Relaxed structures from a DFT study of these cases:
- an O vacancy with added 2 H near the interface of amorphous HfO2 on amorphous In3GaZn2O8
- an O vacancy near the interface of amorphous HfO2 on amorphous In3GaZn2O8

They can include metastable forms and reference structures, such as a clean host or a free molecule. Learned potentials proposed many of the starting structures, and made any amorphous part.

A periodic cell (Ga10H2Hf40In30O159Zn20, charge +1, net moment 1 μB), relaxed in r2SCAN:
261
Lattice="11 0 0 0 11 0 0 0 26.6804" pbc="T T T"
O 4.362 5.753 0.292
In 1.767 9.172 0.31
H 3.303 0.294 0.483
Ga 0.857 4.06 0.715
O 3.631 8.351 0.698
H 4.781 0.327 0.87
O 10.502 5.388 0.886
In 9.693 1.785 0.967
Zn 4.99 1.958 1.125
O 0.41 7.761 1.143
O 6.915 9.806 1.302
O 7.003 5.283 1.43
Zn 6.878 7.351 1.392
O 8.825 7.402 1.593
In 9.821 9.308 1.84
O 0.544 2.629 1.914
O 1.964 5.036 1.939
O 0.832 10.2 1.934
In 3.723 6.488 2.085
In 4.919 9.537 2.11
Zn 7.258 0.426 2.304
In 8.884 5.26 2.328
Ga 0.773 6.42 2.412
O 9.239 0.25 2.453
In 1.748 1.008 2.483
O 3.505 2.189 2.481
O 6.362 2.246 2.553
Zn 5.994 4.123 2.567
O 9.109 3.169 2.754
O 5.422 7.587 2.766
O 3.19 10.422 3.06
O 2.181 7.311 3.245
Zn 3.02 3.856 3.35
O 4.609 5.031 3.482
O 5.852 10.739 3.647
O 10.537 5.862 3.652
Zn 4.383 0.969 3.856
O 10.386 9.026 3.936
In 1.659 9.174 3.861
Zn 7.765 2.417 3.998
In 10.932 3.505 4.02
O 7.899 5.616 4.227
O 0.629 1.344 4.303
In 9.96 0.049 4.587
In 5.773 6.597 4.696
In 9.255 7.352 4.711
O 1.835 3.935 4.84
O 7.299 8.101 4.875
O 8.059 0.703 4.974
In 6.685 9.938 5.418
O 3.488 1.361 5.466
O 7.027 3.092 5.673
O 9.756 3.694 5.687
O 3.87 6.899 5.755
Ga 8.055 4.659 5.873
O 1.91 9.127 5.91
In 1.546 1.338 6.276
In 2.608 5.264 6.272
O 6.305 5.488 6.362
O 4.778 9.703 6.412
O 10.753 0.07 6.555
O 9.879 8.003 6.573
Ga 3.449 8.418 6.695
Ga 4.244 0.423 6.884
Zn 5.472 3.575 6.874
In 7.631 1.463 6.993
Zn 0.336 9.183 7.034
O 7.54 10.384 7.255
O 5.562 1.561 7.414
O 3.798 4.189 7.529
O 8.777 5.379 7.457
O 0.981 5.601 7.465
In 10.537 4.044 7.71
O 2.712 0.37 7.868
O 0.847 2.36 7.963
Ga 9.109 7.125 7.954
O 9.084 2.346 8.115
Zn 6.449 6.03 8.173
O 3.001 8.089 8.491
In 10.318 0.588 8.59
O 6.351 4.04 8.785
O 7.51 7.61 8.758
O 0.536 9.761 8.913
Zn 1.382 6.702 9.022
In 7.035 9.726 9.138
O 10.37 7.049 9.292
Zn 5.413 1.328 9.433
Zn 2.088 2.074 9.422
In 2.645 9.964 9.495
In 4.347 4.445 9.578
O 4.925 10.406 9.606
O 7.282 1.167 9.717
In 8.018 3.359 9.785
O 10.032 4.278 9.822
O 5.333 6.381 9.771
O 9.083 10.044 9.759
O 3.986 2.448 9.912
O 2.669 5.646 10.194
Ga 10.517 8.8 10.3
O 10.446 1.247 10.53
In 3.746 7.372 10.66
O 2.292 0.542 10.764
Ga 9.78 5.941 10.804
O 1.272 7.895 10.766
In 6.982 7.085 11.049
O 1.644 3.031 11.201
O 7.982 5.282 11.17
O 6.582 9.103 11.16
In 8.559 0.587 11.27
O 9.141 7.687 11.353
In 10.607 3.077 11.635
O 3.468 9.171 11.582
Ga 5.095 10.145 11.582
O 8.49 2.709 11.788
Zn 0.755 0.399 11.874
In 3.556 1.964 11.966
O 4.04 4.099 12.086
In 2.037 4.871 12.084
O 10.823 9.7 12.092
O 5.419 0.91 12.23
O 10.86 5.277 12.189
O 5.235 6.832 12.458
In 1.358 8.347 12.806
Zn 8.088 4.263 12.911
O 8.045 10.687 13.027
In 9.123 8.807 13.129
O 10.786 1.519 13.161
Ga 4.979 5.167 13.208
O 2.264 6.495 13.446
O 2.588 1.003 13.575
O 5.168 9.865 13.649
O 6.403 4.168 13.742
O 1.206 3.914 13.94
O 10.676 7.575 13.948
Zn 5.804 8.04 13.933
O 7.66 7.664 13.996
Hf 6.351 0.418 14.185
Zn 3.363 10.378 14.343
O 9.249 4.654 14.4
Hf 0.066 5.655 14.389
Zn 9.762 0.733 14.681
Hf 1.166 2.055 14.682
O 2.238 8.78 14.718
O 5.207 1.953 15.041
O 4.333 5.316 14.97
O 8.067 0.406 15.382
Hf 3.115 6.951 15.37
O 0.456 10.948 15.364
Zn 8.306 6.716 15.496
O 4.874 7.985 15.646
O 10.412 2.427 15.684
Hf 5.837 3.909 15.702
O 1.519 5.836 15.954
O 5.821 10.771 16.141
O 2.464 2.425 16.206
O 7.502 2.804 16.325
O 6.992 5.44 16.341
O 10.018 5.986 16.271
O 3.085 10.764 16.291
Hf 9.254 3.904 16.392
Hf 1.343 9.741 16.615
Hf 4.334 1.243 16.793
O 7.639 7.946 17.005
Hf 5.809 8.941 17.152
Hf 7.791 0.925 17.289
O 4.704 3.423 17.304
O 2.515 7.831 17.314
O 10.802 8.303 17.367
O 0.104 4.104 17.61
O 9.488 10.672 17.635
Hf 0.623 6.434 17.692
Hf 1.98 3.327 17.895
O 8.601 4.622 18.212
O 5.943 1.285 18.272
O 9.21 2.045 18.279
Hf 7.067 6.016 18.305
Hf 9.028 8.8 18.299
O 5.291 7.372 18.369
O 4.487 9.893 18.498
O 7.226 10.035 18.482
O 1.28 10.648 18.453
O 3.351 1.907 18.633
O 2.194 5.166 18.751
O 0.871 2.108 19.105
Hf 10.469 0.534 19.212
Hf 3.567 8.129 19.241
O 5.974 4.832 19.348
Hf 5.234 3.008 19.366
Hf 10.019 3.645 19.414
O 8.345 7.165 19.448
O 10.656 5.836 19.513
O 1.432 7.676 19.698
Hf 2.505 0.626 20
O 9.971 9.461 20.009
Hf 5.934 10.72 19.995
O 6.781 2.409 20.5
Hf 1.51 5.753 20.636
O 4.514 1.045 20.653
O 9.806 1.901 20.72
O 8.708 4.454 20.749
O 3.615 6.681 20.695
O 2.742 9.649 20.66
O 5.178 9.043 20.856
O 0.657 0.143 20.968
O 0.487 3.963 21.014
O 4.239 3.697 21.062
Hf 9.286 6.314 21.105
Hf 0.713 9.044 21.148
O 7.377 10.69 21.347
O 2.305 1.881 21.644
O 0.091 6.946 21.883
Hf 0.331 2.115 22.015
Hf 7.485 3.414 21.983
O 8.025 7.593 22.039
Hf 4.41 5.467 22.145
O 6.414 5.13 22.357
Hf 3.964 8.994 22.443
Hf 4.144 2.166 22.515
O 2.274 5.602 22.52
Hf 8.273 9.512 22.566
O 1.993 8.515 22.762
O 10.278 9.383 22.799
O 4.264 10.947 22.947
O 8.844 5.367 23.075
O 4.925 7.301 23.217
O 6.164 2.25 23.277
O 8.864 2.587 23.324
O 4.039 4.013 23.563
O 0.574 0.681 23.668
O 0.402 3.263 23.755
Hf 7.227 6.575 23.751
Hf 1.365 6.851 23.787
O 7.303 8.665 24.154
O 8.601 10.882 24.256
O 3.146 1.755 24.402
Hf 9.69 4.221 24.53
Hf 7.53 1.715 24.731
O 3.812 9.13 24.724
Hf 10.539 10.25 24.676
Hf 4.148 0.063 24.917
O 10.953 5.895 24.895
O 5.744 5.693 24.952
O 2.844 6.298 25.003
O 6.074 0.179 25.219
Hf 1.148 1.976 25.159
O 0.628 8.504 25.245
O 8.028 3.521 25.504
Hf 3.893 4.333 25.531
O 8.418 6.277 25.458
Hf 4.544 7.363 25.558
Hf 7.391 9.78 25.983
O 0.031 0.546 26.175
O 10.607 3.121 26.166
O 2.198 3.501 26.221
O 5.269 3.11 26.326
Zn 6.732 4.672 26.321
Hf 10.043 7.073 26.328
O 9.357 9.158 26.277
O 6.237 8.087 26.358
O 2.621 0.138 26.471
O 8.051 0.95 26.622

A periodic cell (Ga10H2Hf40In30O159Zn20, charge +1, net moment 1 μB), relaxed in r2SCAN:
261
Lattice="11 0 0 0 11 0 0 0 26.6804" pbc="T T T"
In 1.808 9.237 0.229
O 4.337 5.716 0.294
H 5.179 0.443 0.672
Ga 0.831 4.066 0.729
O 3.606 8.305 0.73
H 4.436 0.602 0.77
In 9.648 1.763 0.948
O 10.502 5.41 0.9
O 0.419 7.78 1.112
O 6.593 10.053 1.186
Zn 5.068 2.509 1.268
Zn 6.86 7.2 1.341
O 7.003 5.186 1.417
O 8.795 7.415 1.599
In 9.871 9.296 1.815
O 0.569 2.579 1.874
O 0.864 10.173 1.919
O 1.9 5.008 2.034
In 1.894 0.967 2.111
In 3.691 6.401 2.103
In 4.892 9.389 2.203
In 8.897 5.247 2.315
O 9.194 0.201 2.431
Zn 7.226 0.404 2.406
O 3.557 2.22 2.449
Ga 0.747 6.463 2.422
O 6.321 2.241 2.734
O 9.136 3.123 2.711
O 5.446 7.471 2.777
Zn 6.231 4.23 2.962
O 3.258 10.462 2.982
O 2.177 7.332 3.25
Zn 3.009 3.797 3.435
O 4.559 4.989 3.547
O 10.463 5.933 3.667
O 5.877 10.621 3.71
Zn 4.476 0.986 3.818
In 1.707 9.245 3.811
O 10.449 9.057 3.924
In 10.981 3.34 3.957
Zn 7.88 2.382 4.063
O 7.631 5.299 4.08
O 0.761 1.24 4.187
In 10.038 0.067 4.556
In 5.742 6.559 4.738
In 9.381 7.412 4.76
O 1.823 3.799 4.936
O 7.38 7.968 4.892
O 8.116 0.639 4.988
O 3.597 1.363 5.442
In 6.758 9.836 5.445
O 9.748 3.619 5.588
O 7.043 3.023 5.726
Ga 8.039 4.617 5.829
O 3.867 6.867 5.784
O 1.958 9.145 5.862
In 1.629 1.414 6.195
In 2.628 5.217 6.299
O 6.323 5.456 6.387
O 4.825 9.651 6.423
O 10.828 0.129 6.528
O 9.919 8.111 6.613
Ga 3.456 8.408 6.691
Ga 4.291 0.387 6.861
Zn 5.496 3.519 6.919
In 7.661 1.401 7.018
Zn 0.419 9.253 7.025
O 8.884 5.438 7.286
O 7.577 10.326 7.27
O 5.596 1.512 7.45
O 0.988 5.601 7.444
O 3.824 4.157 7.557
In 10.546 4.035 7.652
O 2.744 0.372 7.823
O 0.895 2.382 7.925
Ga 9.138 7.149 7.935
O 9.114 2.348 8.094
Zn 6.447 6.035 8.182
O 2.994 8.094 8.483
In 10.394 0.618 8.568
O 6.382 4.051 8.798
O 7.534 7.584 8.751
O 0.575 9.781 8.916
Zn 1.386 6.695 9.013
In 7.067 9.701 9.161
O 10.386 7.051 9.281
Zn 2.123 2.099 9.398
Zn 5.437 1.305 9.457
In 2.684 9.989 9.473
In 4.375 4.445 9.609
O 4.95 10.385 9.614
O 7.316 1.155 9.709
In 8.042 3.339 9.782
O 10.027 4.291 9.781
O 5.338 6.394 9.779
O 9.116 10.044 9.752
O 4.019 2.444 9.918
O 2.679 5.643 10.182
Ga 10.541 8.803 10.292
O 10.474 1.259 10.513
O 2.308 0.559 10.742
In 3.734 7.379 10.654
Ga 9.782 5.942 10.789
O 1.276 7.878 10.771
In 6.984 7.07 11.079
O 1.658 3.041 11.183
O 7.991 5.274 11.175
O 6.601 9.094 11.176
In 8.602 0.577 11.266
O 9.149 7.685 11.342
In 10.622 3.084 11.623
O 3.47 9.178 11.577
Ga 5.107 10.134 11.594
O 8.509 2.703 11.782
Zn 0.779 0.401 11.867
In 3.562 1.963 11.966
O 4.048 4.104 12.078
In 2.041 4.878 12.079
O 10.834 9.706 12.084
O 5.426 0.906 12.227
O 10.861 5.271 12.173
O 5.228 6.835 12.464
In 1.357 8.346 12.808
Zn 8.088 4.25 12.91
O 8.063 10.693 13.028
O 10.787 1.516 13.147
In 9.123 8.804 13.118
Ga 4.978 5.169 13.213
O 2.261 6.493 13.446
O 2.579 0.996 13.564
O 6.401 4.165 13.742
O 5.169 9.864 13.652
O 1.201 3.91 13.93
O 10.671 7.569 13.938
Zn 5.801 8.039 13.945
O 7.657 7.653 13.979
Hf 6.349 0.422 14.191
Zn 3.359 10.376 14.349
O 9.247 4.647 14.397
Hf 0.059 5.649 14.384
Zn 9.751 0.73 14.668
Hf 1.155 2.051 14.679
O 2.232 8.778 14.719
O 5.197 1.951 15.037
O 4.324 5.315 14.97
O 8.059 0.41 15.385
Hf 3.105 6.951 15.374
O 0.446 10.947 15.361
Zn 8.294 6.719 15.495
O 4.864 7.984 15.65
O 10.403 2.426 15.675
Hf 5.829 3.908 15.705
O 1.506 5.837 15.952
O 5.81 10.773 16.142
O 2.451 2.422 16.204
O 7.491 2.804 16.326
O 6.98 5.443 16.339
O 10.006 5.985 16.265
O 3.073 10.763 16.293
Hf 9.244 3.903 16.394
Hf 1.328 9.745 16.623
Hf 4.323 1.244 16.797
O 7.625 7.947 17.003
Hf 5.795 8.943 17.161
Hf 7.778 0.926 17.295
O 4.692 3.42 17.301
O 2.501 7.833 17.318
O 10.787 8.303 17.364
O 0.085 4.102 17.61
O 9.474 10.677 17.638
Hf 0.602 6.43 17.691
Hf 1.962 3.322 17.896
O 8.587 4.626 18.21
O 5.927 1.286 18.276
O 9.194 2.048 18.283
Hf 7.057 6.021 18.305
Hf 9.014 8.805 18.299
O 5.278 7.383 18.379
O 4.471 9.896 18.509
O 7.21 10.034 18.481
O 1.266 10.65 18.458
O 3.337 1.905 18.637
O 2.166 5.163 18.745
O 0.856 2.11 19.105
Hf 10.452 0.539 19.223
Hf 3.538 8.135 19.246
O 5.954 4.843 19.343
Hf 5.219 3.017 19.371
Hf 10.004 3.648 19.424
O 10.637 5.838 19.516
O 8.329 7.173 19.454
O 1.407 7.682 19.704
Hf 2.486 0.632 20.011
O 9.962 9.466 20.001
Hf 5.91 10.725 19.997
O 6.771 2.426 20.493
Hf 1.49 5.753 20.634
O 4.495 1.041 20.672
O 9.797 1.909 20.725
O 8.688 4.464 20.748
O 3.589 6.659 20.655
O 2.717 9.65 20.671
O 5.153 9.071 20.902
O 0.637 0.146 20.982
O 0.464 3.966 21.031
O 4.217 3.701 21.053
Hf 9.266 6.32 21.114
Hf 0.685 9.048 21.157
O 7.375 10.71 21.323
O 2.278 1.893 21.642
O 0.068 6.956 21.89
Hf 0.315 2.113 22.043
Hf 7.465 3.426 21.986
Hf 4.398 5.493 22.122
O 8.007 7.599 22.053
O 6.398 5.155 22.35
Hf 4.117 2.175 22.526
O 2.258 5.625 22.517
Hf 3.922 9.044 22.48
Hf 8.212 9.526 22.573
O 1.955 8.534 22.782
O 10.216 9.4 22.799
O 4.155 10.982 23.007
O 8.827 5.364 23.086
O 4.845 7.319 23.226
O 6.134 2.275 23.254
O 8.843 2.575 23.315
O 4.024 4.049 23.535
O 0.561 0.661 23.716
O 0.406 3.231 23.783
Hf 7.208 6.582 23.756
Hf 1.34 6.856 23.787
O 7.193 8.685 24.145
O 8.526 10.883 24.259
O 3.122 1.845 24.408
Hf 9.703 4.188 24.512
Hf 7.469 1.734 24.735
Hf 10.472 10.251 24.684
O 3.753 9.149 24.796
O 5.717 5.719 24.948
O 10.926 5.893 24.892
Hf 4.018 0.117 25.01
O 2.814 6.297 25.02
O 5.979 0.212 25.225
Hf 1.146 1.914 25.236
O 0.558 8.504 25.238
O 8.018 3.54 25.477
Hf 3.838 4.34 25.488
O 8.383 6.337 25.462
Hf 4.516 7.37 25.576
Hf 7.307 9.804 25.966
O 10.913 0.534 26.211
O 5.277 3.105 26.218
O 10.591 3.122 26.181
O 2.175 3.518 26.251
Zn 6.709 4.678 26.291
Hf 10.025 7.093 26.314
O 9.278 9.171 26.291
O 6.221 8.073 26.409
O 2.52 0.263 26.473
O 7.995 0.98 26.601

A periodic cell (Ga10H2Hf40In30O159Zn20, charge +2), relaxed in r2SCAN:
261
Lattice="11 0 0 0 11 0 0 0 26.6804" pbc="T T T"
O 5.103 3.193 0.116
In 1.694 9.27 0.226
O 4.298 5.785 0.299
Zn 5.947 1.496 0.668
Ga 0.754 4.125 0.718
O 3.519 8.39 0.681
H 4.668 0.335 0.78
O 10.402 5.434 0.893
In 9.556 1.845 0.969
O 0.348 7.807 1.101
O 6.87 9.929 1.3
O 6.959 5.294 1.421
H 3.718 2.522 1.541
Zn 6.812 7.374 1.469
O 8.752 7.44 1.647
In 9.746 9.329 1.795
O 0.455 2.67 1.914
O 0.742 10.201 1.909
Zn 5.636 3.986 1.994
O 1.865 5.096 1.955
In 4.829 9.606 2.006
In 3.639 6.575 2.06
In 1.687 1.009 2.26
O 9.207 0.269 2.426
O 3.339 2.356 2.426
In 8.804 5.28 2.359
Ga 0.689 6.493 2.402
O 6.148 2.113 2.634
Zn 7.27 0.233 2.717
O 9.008 3.178 2.741
O 5.331 7.655 2.766
O 3.128 10.567 2.957
O 2.1 7.383 3.228
O 4.598 5.019 3.313
Zn 2.925 4.047 3.403
O 10.486 5.889 3.649
Zn 4.45 1.098 3.732
O 5.717 10.604 3.723
In 1.614 9.278 3.759
Zn 7.582 2.534 3.936
O 10.316 9.067 3.908
In 10.888 3.463 3.99
O 0.637 1.3 4.215
O 7.885 5.621 4.26
In 9.922 0.089 4.551
In 5.749 6.512 4.611
In 9.23 7.371 4.699
O 7.264 8.067 4.825
O 7.971 0.68 4.861
O 1.768 3.914 4.88
O 3.495 1.35 5.373
In 6.605 9.844 5.466
O 7.009 3.099 5.686
O 9.736 3.664 5.66
O 3.807 6.864 5.653
O 1.869 9.231 5.79
Ga 8.038 4.662 5.888
In 1.546 1.307 6.205
In 2.576 5.26 6.311
O 6.269 5.506 6.361
O 4.73 9.668 6.436
O 10.713 0.084 6.496
O 9.873 7.986 6.561
Ga 3.364 8.405 6.568
Ga 4.213 0.416 6.817
In 7.617 1.439 6.933
Zn 5.464 3.576 6.905
Zn 0.332 9.19 6.987
O 7.541 10.367 7.226
O 5.547 1.535 7.368
O 8.79 5.354 7.449
O 3.784 4.191 7.545
O 0.958 5.578 7.493
In 10.538 4.01 7.689
O 2.704 0.359 7.838
O 0.844 2.319 7.915
Ga 9.122 7.095 7.951
O 9.062 2.325 8.074
Zn 6.354 6.071 8.178
O 2.852 8.073 8.306
In 10.316 0.586 8.553
O 7.504 7.589 8.734
O 6.325 4.073 8.785
O 0.506 9.775 8.856
Zn 1.441 6.74 9.015
In 7.022 9.706 9.12
O 10.386 7.04 9.29
Zn 5.391 1.291 9.384
Zn 2.127 1.978 9.351
In 2.652 9.836 9.485
In 4.321 4.457 9.603
O 4.939 10.37 9.597
O 7.263 1.174 9.688
O 9.064 10.032 9.733
In 7.998 3.35 9.756
O 10.024 4.25 9.798
O 5.277 6.42 9.832
O 3.992 2.436 9.887
O 2.648 5.658 10.239
Ga 10.514 8.807 10.267
O 10.434 1.216 10.503
O 2.311 0.471 10.718
O 1.312 8.01 10.717
Ga 9.787 5.918 10.785
In 7.005 7.077 11.017
In 3.758 7.223 11.078
In 8.531 0.568 11.241
O 1.66 2.973 11.189
O 7.991 5.262 11.159
O 6.629 9.104 11.17
O 9.151 7.667 11.344
In 10.608 3.042 11.579
O 3.516 9.167 11.615
Ga 5.131 10.129 11.577
Zn 0.764 0.39 11.825
O 8.494 2.688 11.758
In 3.569 1.915 11.931
O 4.071 4.083 12.069
In 2.039 4.803 12.107
O 10.809 9.705 12.086
O 5.437 0.883 12.241
O 10.871 5.245 12.172
O 5.385 6.787 12.545
In 1.363 8.37 12.793
Zn 8.066 4.219 12.888
O 8.068 10.7 13.028
O 10.834 1.516 13.144
In 9.137 8.803 13.11
Ga 5.003 5.111 13.239
O 2.587 6.602 13.21
O 2.63 0.993 13.584
O 5.208 9.845 13.689
O 6.412 4.098 13.78
O 10.723 7.52 13.88
O 1.246 3.942 13.957
Zn 5.868 8.041 14.025
O 7.723 7.705 14.073
Hf 6.381 0.395 14.209
O 9.211 4.609 14.396
Hf 10.99 5.604 14.364
Zn 3.394 10.367 14.367
Zn 9.796 0.728 14.655
Hf 1.197 2.044 14.675
O 2.241 8.778 14.711
O 4.344 5.29 14.987
O 5.22 1.922 15.076
Hf 3.169 6.973 15.322
O 8.117 0.373 15.389
O 0.52 10.976 15.386
Zn 8.297 6.713 15.555
O 10.434 2.428 15.656
Hf 5.842 3.883 15.741
O 4.901 7.988 15.719
O 1.508 5.92 15.83
O 2.485 2.36 16.225
O 5.873 10.749 16.196
O 7.508 2.772 16.341
O 10.01 5.947 16.256
Hf 9.252 3.865 16.401
O 7.001 5.41 16.372
O 3.165 10.678 16.356
Hf 1.358 9.737 16.644
Hf 4.367 1.211 16.815
O 7.652 7.923 17.061
Hf 7.843 0.889 17.294
O 4.678 3.419 17.347
O 2.535 7.797 17.309
O 10.839 8.261 17.333
Hf 5.855 8.945 17.269
O 0.161 4.102 17.579
Hf 0.633 6.375 17.631
O 9.57 10.654 17.645
Hf 2.029 3.28 17.91
O 8.653 4.609 18.216
O 5.974 1.287 18.283
O 9.243 2.027 18.284
Hf 7.093 5.984 18.339
Hf 9.091 8.786 18.309
O 5.311 7.296 18.398
O 7.292 10.05 18.506
O 1.381 10.594 18.505
O 3.387 1.849 18.674
O 2.216 5.168 18.717
O 4.625 9.784 18.755
O 0.891 2.083 19.074
Hf 3.52 8.046 19.171
Hf 10.517 0.5 19.264
Hf 5.215 2.974 19.397
Hf 10.085 3.629 19.408
O 6.088 4.731 19.415
O 10.691 5.834 19.509
O 8.366 7.15 19.462
O 1.468 7.688 19.748
O 10.122 9.38 19.95
Hf 2.611 0.546 20.063
Hf 6.218 10.967 20.129
O 6.79 2.239 20.497
Hf 1.536 5.743 20.617
O 3.684 6.643 20.638
O 9.9 1.913 20.714
O 8.753 4.435 20.748
O 4.556 1.041 20.752
O 2.954 9.57 20.754
O 0.745 0.095 21.009
O 0.538 3.96 21.015
O 4.274 3.693 21.105
Hf 9.309 6.32 21.114
O 7.958 10.878 21.057
Hf 0.743 9.012 21.209
O 2.326 1.893 21.645
O 5.812 9.56 21.618
Hf 7.473 3.415 21.905
O 0.108 6.955 21.897
Hf 0.377 2.105 22.047
O 8.002 7.591 22.021
Hf 4.403 5.49 22.168
O 6.419 5.129 22.346
O 2.286 5.618 22.508
Hf 8.014 9.545 22.475
Hf 4.098 2.197 22.617
Hf 4.045 9.15 22.583
O 1.999 8.544 22.846
O 10.083 9.39 22.765
O 4.019 0.097 23.145
O 8.866 5.409 23.067
O 6.16 2.248 23.227
O 8.85 2.595 23.231
O 4.865 7.311 23.227
O 4.074 4.061 23.626
O 0.563 0.651 23.727
Hf 7.206 6.58 23.704
O 0.401 3.223 23.784
Hf 1.356 6.856 23.782
O 7.152 8.631 24.18
O 8.44 10.874 24.242
Hf 9.716 4.204 24.471
Hf 7.517 1.73 24.617
O 3.171 1.95 24.576
Hf 10.41 10.233 24.604
O 3.845 9.184 24.772
O 10.914 5.904 24.895
O 5.725 5.726 24.96
O 2.804 6.278 25.024
Hf 3.962 0.163 25.159
O 0.502 8.511 25.221
O 5.976 0.268 25.264
Hf 1.085 1.896 25.29
O 7.959 3.574 25.358
O 8.349 6.327 25.465
Hf 4.501 7.357 25.533
Hf 3.841 4.296 25.609
Hf 7.256 9.747 25.949
O 10.689 0.591 26.167
O 10.527 3.159 26.18
Zn 6.942 4.935 26.242
O 2.1 3.541 26.28
Hf 10.004 7.103 26.301
O 9.226 9.169 26.262
O 2.282 0.26 26.36
O 6.131 8.117 26.467
O 7.797 1.21 26.662
